Relaxed structures: SrCoSi

One point defect at a time was put into SrCoSi: Sr vacancy; N interstitial. The perfect cell has 24 atoms. Its lattice was held, and the atoms relaxed.

SrCoSi (P4/nmm), relaxed in r2SCAN+SOC:
{"group": "P4/nmm", "origin": 2, "cell": {"a": 3.893, "c": 9.061}, "sites": [["Co", "2a", 0.25, 0.75, 0], ["Si", "2c", 0.25, 0.25, 0.8766], ["Sr", "2c", 0.25, 0.25, 0.2989]]}

A neutral Sr vacancy in SrCoSi (P4/nmm), 24-atom cell, relaxed in r2SCAN:
{"group": "I4mm", "cell": {"a": 7.784, "c": 18.129}, "sites": [["Co", "8d", 0, 0.2498, 0.9995], ["Co", "8d", 0, 0.2503, 0.5001], ["Si", "2a", 0, 0, 0.4371], ["Si", "2a", 0, 0, 0.9395], ["Si", "4b", 0, 0.5, 0.4383], ["Si", "8c", 0.2487, 0.2487, 0.0613], ["Sr", "2a", 0, 0, 0.6472], ["Sr", "4b", 0, 0.5, 0.1494], ["Sr", "8c", 0.2495, 0.2495, 0.8514]]}

A neutral Sr vacancy in SrCoSi (P4/nmm), 24-atom cell, relaxed in PBEsol:
{"group": "I4mm", "cell": {"a": 7.742, "c": 17.529}, "sites": [["Co", "8d", 0, 0.2493, 0.9994], ["Co", "8d", 0, 0.2506, 0.5006], ["Si", "2a", 0, 0, 0.4355], ["Si", "2a", 0, 0, 0.9357], ["Si", "4b", 0, 0.5, 0.4356], ["Si", "8c", 0.2479, 0.2479, 0.0646], ["Sr", "2a", 0, 0, 0.6499], ["Sr", "4b", 0, 0.5, 0.1516], ["Sr", "8c", 0.2496, 0.2496, 0.3487]]}

A neutral Sr vacancy in SrCoSi (P4/nmm), 24-atom cell, relaxed in r2SCAN+SOC:
{"group": "I4mm", "cell": {"a": 7.785, "c": 18.122}, "sites": [["Co", "8d", 0, 0.2498, 0.9995], ["Co", "8d", 0, 0.2503, 0.5], ["Si", "2a", 0, 0, 0.437], ["Si", "2a", 0, 0, 0.9395], ["Si", "4b", 0, 0.5, 0.4383], ["Si", "8c", 0.2487, 0.2487, 0.0613], ["Sr", "2a", 0, 0, 0.6473], ["Sr", "4b", 0, 0.5, 0.1494], ["Sr", "8c", 0.2495, 0.2495, 0.8514]]}

A neutral N interstitial in SrCoSi (P4/nmm), 24-atom cell, relaxed in r2SCAN:
{"group": "I4mm", "cell": {"a": 7.784, "c": 18.129}, "sites": [["Co", "8d", 0, 0.2486, 0.9911], ["Co", "8d", 0, 0.2486, 0.4902], ["N", "2a", 0, 0, 0.8279], ["Si", "2a", 0, 0, 0.4276], ["Si", "2a", 0, 0, 0.9247], ["Si", "4b", 0, 0.5, 0.43], ["Si", "8c", 0.2481, 0.2481, 0.5523], ["Sr", "2a", 0, 0, 0.1389], ["Sr", "2a", 0, 0, 0.6523], ["Sr", "4b", 0, 0.5, 0.1374], ["Sr", "8c", 0.2415, 0.2415, 0.8393]]}

A neutral N interstitial in SrCoSi (P4/nmm), 24-atom cell, relaxed in PBEsol:
{"group": "I4mm", "cell": {"a": 7.742, "c": 17.529}, "sites": [["Co", "8d", 0, 0.248, 0.991], ["Co", "8d", 0, 0.2483, 0.4902], ["N", "2a", 0, 0, 0.8203], ["Si", "2a", 0, 0, 0.4245], ["Si", "2a", 0, 0, 0.9214], ["Si", "4b", 0, 0.5, 0.4274], ["Si", "8c", 0.248, 0.248, 0.5554], ["Sr", "2a", 0, 0, 0.1416], ["Sr", "2a", 0, 0, 0.6593], ["Sr", "4b", 0, 0.5, 0.1405], ["Sr", "8c", 0.2423, 0.2423, 0.8371]]}

A neutral N interstitial in SrCoSi (P4/nmm), 24-atom cell, relaxed in r2SCAN+SOC:
{"group": "I4mm", "cell": {"a": 7.785, "c": 18.122}, "sites": [["Co", "8d", 0, 0.2486, 0.9911], ["Co", "8d", 0, 0.2486, 0.4902], ["N", "2a", 0, 0, 0.8278], ["Si", "2a", 0, 0, 0.4276], ["Si", "2a", 0, 0, 0.9247], ["Si", "4b", 0, 0.5, 0.43], ["Si", "8c", 0.2481, 0.2481, 0.5523], ["Sr", "2a", 0, 0, 0.1389], ["Sr", "2a", 0, 0, 0.6524], ["Sr", "4b", 0, 0.5, 0.1375], ["Sr", "8c", 0.2415, 0.2415, 0.8392]]}
